Crystal record: Rb2HCl (P4/mbm)

Rb2HCl was built from Cs2HCl (P4/mbm; itself a randomly generated crystal) by replacing Cs by Rb.

VASP relaxed the cell in PBE, with PBE PAW potentials (H, Cl, Rb_sv), a 520 eV cutoff, Gaussian smearing of 0.02 eV. That geometry also served for the hybrid HSE06@PBE (GPAW) and TPSS (Quantum ESPRESSO). A copy was also relaxed with the machine-learned potential MACE-MPA-0.

Computing times, on virtual CPUs of a shared server
Method | k-points | One run
PBE (VASP) | 3×3×6 | not given
TPSS (Quantum ESPRESSO) | 3×3×6 | 3.7 min on 1 CPU
HSE06@PBE (GPAW) | 2×2×3 | not given
MACE-MPA-0 | n/a | under 1 s on 1 CPU
One run is the wall time to compute the 8-atom cell from scratch, at fixed geometry with those k-points, plus any analysis of its bands, orbitals and charges, which differs between methods.

A machine-learned potential finds that this structure, once disturbed, distorts and gains at least 28 meV per atom. The HSE06@PBE k-mesh misses a band edge, which was reached by a step of 0.32 eV along the PBE bands.

The crystal is tetragonal (P4/mbm). Its primitive cell in extended XYZ format, in Å:
8
Lattice="0 5.5312 -5.5312 0 5.5312 5.5312 3.8921 0 0" pbc="T T T"
H 0 2.766 -2.766
H 0 2.766 2.766
Cl 0 0 0
Cl 0 5.531 0
Rb 1.946 6.091 2.766
Rb 1.946 8.297 -0.56
Rb 1.946 4.972 -2.766
Rb 1.946 2.766 0.56

Rb has 4 Cl at 3.43 and 4 H at 2.94 to 3.85 Å.

Property | Method and value
Band gap (eV) | PBE gives 3.30, HSE06@PBE gives 4.29, TPSS gives 3.75
Formation energy (eV/atom) | PBE gives −0.991, MACE-MPA-0 gives −1.048
Volume per atom (Å³) | PBE gives 29.77, MACE-MPA-0 gives 29.02
Bulk modulus (GPa) | MACE-MPA-0 gives 17
Highest TO phonon at Γ (cm⁻¹) | PBE gives 643, MACE-MPA-0 gives 707

In PBE the gap is indirect; the valence edge is mainly H s; the conduction edge is mainly Rb s and Rb d.

At 0 K, PBE finds it unstable, with imaginary vibration at the zone centre (down to 35i cm⁻¹).